Relaxed crystal structures

NaPt2Al (I4/mmm), relaxed in r2SCAN:
{"group": "I4/mmm", "cell": {"a": 4.184, "c": 6.831}, "sites": [["Al", "2a", 0, 0, 0], ["Na", "2b", 0, 0, 0.5], ["Pt", "4d", 0, 0.5, 0.25]]}

MgPt2Be (P4/mmm), relaxed in r2SCAN:
{"group": "P4/mmm", "cell": {"a": 2.828, "c": 6.694}, "sites": [["Be", "1a", 0, 0, 0], ["Mg", "1b", 0, 0, 0.5], ["Pt", "2h", 0.5, 0.5, 0.2133]]}
